Relaxed structures: Pnma SrCaGe(100) on P-3m1 Ba5Ta4O15(0001)

2 cells of SrCaGe(100) on 3 of Ba5Ta4O15(0001), with [011] along [1-100]; the film is strained by +1.7% and −4.9% in the plane and +1.2% along its normal. The learned potential PET-MAD placed the film on the substrate, for up to three pairs of terminations. DFT then relaxed up to 6 Å on each side of the interface, with the rest of the substrate held and the rest of the film rigid, and the same atoms of each slab alone.

The interface (30 Ba, 24 Ca, 24 Ge, 90 O, 24 Sr and 24 Ta atoms), relaxed in r2SCAN+rVV10:
216
Lattice="0 10.0095 0 -8.6685 -5.0047 0 0 0 60.48" pbc="T T F"
Ba -8.667 -1.664 6.819
Ba -2.888 -1.664 6.819
Ba -5.778 3.341 6.819
O -7.263 -4.183 7.131
O -5.778 -1.631 7.137
O -7.197 0.809 7.135
O -4.373 0.821 7.131
O -1.418 0.809 7.135
O -8.667 3.374 7.137
O -2.888 3.374 7.137
O -4.308 5.813 7.135
O -1.484 5.826 7.131
Ta -5.781 0.002 7.98
Ta -0.002 0.002 7.98
Ta -2.891 5.006 7.98
Ba -5.78 -3.336 9.148
Ba -2.891 1.669 9.148
Ba -0.002 6.674 9.148
O -4.303 -0.851 9.448
O -7.193 4.154 9.448
O -1.414 4.154 9.448
O -7.253 -0.853 9.451
O -5.78 1.703 9.451
O -0.001 1.703 9.451
O -4.363 4.152 9.451
O -2.891 6.708 9.451
O -1.474 9.156 9.451
Ta -2.889 -1.667 10.495
Ta -5.779 3.337 10.495
Ta 0 3.337 10.495
O -7.224 -2.502 11.719
O -4.334 -2.502 11.719
Ba -5.779 0 11.719
O -2.889 0 11.719
Ba 0 0 11.719
O -7.224 2.502 11.719
O -4.334 2.502 11.719
O -1.445 2.502 11.719
O -5.779 5.005 11.719
Ba -2.889 5.005 11.719
O 0 5.005 11.719
O -1.445 7.507 11.719
Ta -5.779 -3.337 12.943
Ta -2.889 1.668 12.943
Ta 0 6.673 12.943
O -7.21 -4.162 13.971
O -5.779 -1.685 13.971
O -7.238 0.842 13.971
O -4.32 0.842 13.971
O -1.459 0.842 13.971
O -2.889 3.32 13.971
O -4.348 5.847 13.971
O -1.431 5.847 13.971
O 0 8.325 13.971
Ba -2.889 -1.668 14.216
Ba -5.779 3.337 14.216
Ba 0 3.337 14.216
Ta -5.779 0 15.42
Ta 0 0 15.42
Ta -2.889 5.005 15.42
O -7.203 -0.822 16.276
O -4.355 -0.822 16.276
O -1.424 -0.822 16.276
O -5.779 1.644 16.276
O 0 1.644 16.276
O -7.245 4.183 16.276
O -4.313 4.183 16.276
O -1.466 4.183 16.276
O -2.889 6.649 16.276
Ba -5.779 -3.337 16.805
Ba -2.889 1.668 16.805
Ba 0 6.673 16.805
Ba -2.889 -1.668 18.415
Ba -5.779 3.337 18.415
Ba 0 3.337 18.415
O -7.245 -4.183 18.944
O -5.779 -1.644 18.944
O -7.203 0.822 18.944
O -4.355 0.822 18.944
O -1.424 0.822 18.944
O -2.889 3.361 18.944
O -4.313 5.827 18.944
O -1.466 5.827 18.944
O 0 8.365 18.944
Ta -5.779 0 19.8
Ta 0 0 19.8
Ta -2.889 5.005 19.8
Ba -5.779 -3.337 21.004
Ba -2.889 1.668 21.004
Ba 0 6.673 21.004
O -7.238 -0.842 21.249
O -4.32 -0.842 21.249
O -1.459 -0.842 21.249
O -5.779 1.684 21.249
O 0 1.685 21.249
O -7.21 4.162 21.249
O -4.348 4.163 21.249
O -1.431 4.162 21.249
O -2.889 6.689 21.249
Ta -2.889 -1.668 22.278
Ta -5.779 3.337 22.278
Ta 0 3.337 22.278
O -7.224 -2.502 23.501
O -4.334 -2.502 23.501
Ba -5.779 0 23.501
O -2.889 0 23.501
Ba 0 0 23.501
O -7.224 2.502 23.501
O -4.334 2.502 23.501
O -1.445 2.502 23.501
O -5.779 5.005 23.501
Ba -2.889 5.005 23.501
O 0 5.005 23.501
O -1.445 7.507 23.501
Ta -8.65 1.673 24.692
Ta -2.894 1.659 24.701
Ta -5.782 6.662 24.66
O -7.236 0.818 25.728
O -1.462 0.812 25.737
O -5.789 -1.69 25.762
O -4.327 0.846 25.756
O -8.645 3.318 25.782
O -2.886 3.318 25.795
O -7.184 5.826 25.769
O -1.42 5.845 25.809
O -4.324 5.882 25.783
Ba -2.882 -1.661 25.972
Ba -0.023 3.316 25.961
Ba -5.782 3.362 26.033
Ta -5.818 0.005 27.137
Ta -2.814 5.003 27.151
Ta -0.048 9.971 27.189
O -5.841 1.64 27.98
O -0.028 1.641 27.972
O -1.459 9.152 28.047
Ba -5.74 -3.269 28.104
O -7.232 -0.793 28.069
O -4.369 -0.768 28.052
O -4.28 4.27 28.103
O -1.553 4.108 28.189
O -7.31 4.241 28.204
O -2.837 6.554 28.251
Ba -3.209 1.728 28.581
Ba -8.486 1.663 28.717
Sr -8.524 -1.995 29.925
Sr -2.911 -1.566 29.979
Ca -3.387 4.96 30.22
Ca -6.895 4.496 30.545
Ge -5.482 -2.841 31.367
Ge -0.897 0.141 31.615
Ge -5.089 2.547 31.793
Ge -0.944 5.174 31.888
Ca -6.517 -0.039 32.254
Ca -2.315 2.438 32.574
Sr -8.496 2.828 33.38
Sr -4.026 5.454 33.603
Sr -7.699 -3.21 33.781
Sr -3.387 -0.655 33.837
Ca -5.171 2.343 34.869
Ca -0.755 4.836 34.905
Ge -6.522 -0.238 35.543
Ge -2.187 2.264 35.543
Ge -6.522 4.766 35.914
Ge -2.188 7.268 35.914
Ca -5.126 -2.665 36.554
Ca -0.792 -0.163 36.554
Sr -7.74 1.882 37.601
Sr -3.406 4.384 37.601
Sr -8.334 -2.12 37.948
Sr -3.999 0.383 37.948
Ca -6.612 4.926 38.992
Ca -2.277 7.429 38.992
Ge -5.218 -2.504 39.632
Ge -0.884 -0.002 39.632
Ge -5.216 2.5 40.013
Ge -0.882 5.002 40.013
Ca -6.614 -0.077 40.653
Ca -2.28 2.425 40.653
Sr -8.334 2.883 41.697
Sr -3.999 5.386 41.697
Sr -7.742 -3.128 42.042
Sr -3.408 -0.626 42.042
Ca -5.126 2.341 43.09
Ca -0.792 4.843 43.09
Ge -6.522 -0.238 43.734
Ge -2.187 2.264 43.734
Ge -6.522 4.766 44.105
Ge -2.188 7.268 44.105
Ca -5.126 -2.665 44.745
Ca -0.792 -0.163 44.745
Sr -7.74 1.882 45.791
Sr -3.406 4.384 45.791
Sr -8.334 -2.12 46.138
Sr -3.999 0.383 46.138
Ca -6.612 4.926 47.183
Ca -2.277 7.429 47.183
Ge -5.218 -2.504 47.823
Ge -0.884 -0.002 47.823
Ge -5.216 2.5 48.203
Ge -0.882 5.002 48.203
Ca -6.616 -0.084 48.762
Ca -2.281 2.418 48.762
Sr -8.328 2.886 49.884
Sr -3.993 5.389 49.884
Sr -7.74 -3.141 50.265
Sr -3.406 -0.638 50.265
Ca -5.085 2.28 51.251
Ca -0.75 4.782 51.251
Ge -6.541 -0.203 51.718
Ge -2.206 2.3 51.718
Ge -6.502 4.729 52.484
Ge -2.168 7.231 52.484
Ca -5.272 -2.416 53.028
Ca -0.938 0.087 53.028
Sr -7.771 1.915 53.688
Sr -3.437 4.417 53.688

The strained slab of Pnma SrCaGe(100) alone (24 Ca, 24 Ge and 24 Sr atoms), relaxed in r2SCAN+rVV10:
72
Lattice="0 10.0095 0 -8.6685 -5.0047 0 0 0 38.4" pbc="T T F"
Sr -8.304 -2.187 7.368
Sr -3.971 0.315 7.368
Ca -6.469 4.64 7.976
Ca -2.135 7.142 7.976
Ge -5.242 -2.488 8.571
Ge -0.908 0.016 8.573
Ge -5.2 2.44 9.319
Ge -0.864 4.945 9.319
Ca -6.657 -0.037 9.791
Ca -2.326 2.471 9.787
Sr -8.35 2.897 10.761
Sr -4.017 5.404 10.764
Sr -7.755 -3.15 11.184
Sr -3.414 -0.643 11.185
Ca -5.136 2.339 12.277
Ca -0.802 4.841 12.277
Ge -6.528 -0.258 12.872
Ge -2.194 2.244 12.872
Ge -6.528 4.746 13.244
Ge -2.194 7.248 13.244
Ca -5.132 -2.685 13.883
Ca -0.798 -0.182 13.883
Sr -7.746 1.862 14.93
Sr -3.412 4.364 14.93
Sr -8.34 -2.14 15.277
Sr -4.005 0.363 15.277
Ca -6.618 4.907 16.322
Ca -2.284 7.409 16.322
Ge -5.224 -2.524 16.962
Ge -0.89 -0.021 16.962
Ge -5.223 2.48 17.342
Ge -0.888 4.982 17.342
Ca -6.62 -0.096 17.982
Ca -2.286 2.406 17.982
Sr -8.34 2.863 19.027
Sr -4.006 5.366 19.027
Sr -7.748 -3.148 19.371
Sr -3.414 -0.646 19.371
Ca -5.132 2.321 20.42
Ca -0.798 4.823 20.42
Ge -6.528 -0.258 21.063
Ge -2.194 2.244 21.063
Ge -6.528 4.746 21.434
Ge -2.194 7.248 21.434
Ca -5.132 -2.685 22.074
Ca -0.798 -0.182 22.074
Sr -7.746 1.862 23.121
Sr -3.412 4.364 23.121
Sr -8.34 -2.14 23.467
Sr -4.005 0.363 23.467
Ca -6.618 4.907 24.512
Ca -2.284 7.409 24.512
Ge -5.224 -2.524 25.152
Ge -0.89 -0.021 25.152
Ge -5.223 2.48 25.532
Ge -0.888 4.982 25.532
Ca -6.622 -0.104 26.091
Ca -2.288 2.399 26.091
Sr -8.334 2.867 27.213
Sr -4 5.369 27.213
Sr -7.746 -3.16 27.594
Sr -3.412 -0.658 27.594
Ca -5.091 2.26 28.58
Ca -0.757 4.762 28.58
Ge -6.547 -0.223 29.047
Ge -2.213 2.28 29.047
Ge -6.509 4.709 29.813
Ge -2.174 7.212 29.813
Ca -5.279 -2.435 30.357
Ca -0.944 0.067 30.357
Sr -7.778 1.895 31.017
Sr -3.443 4.397 31.017
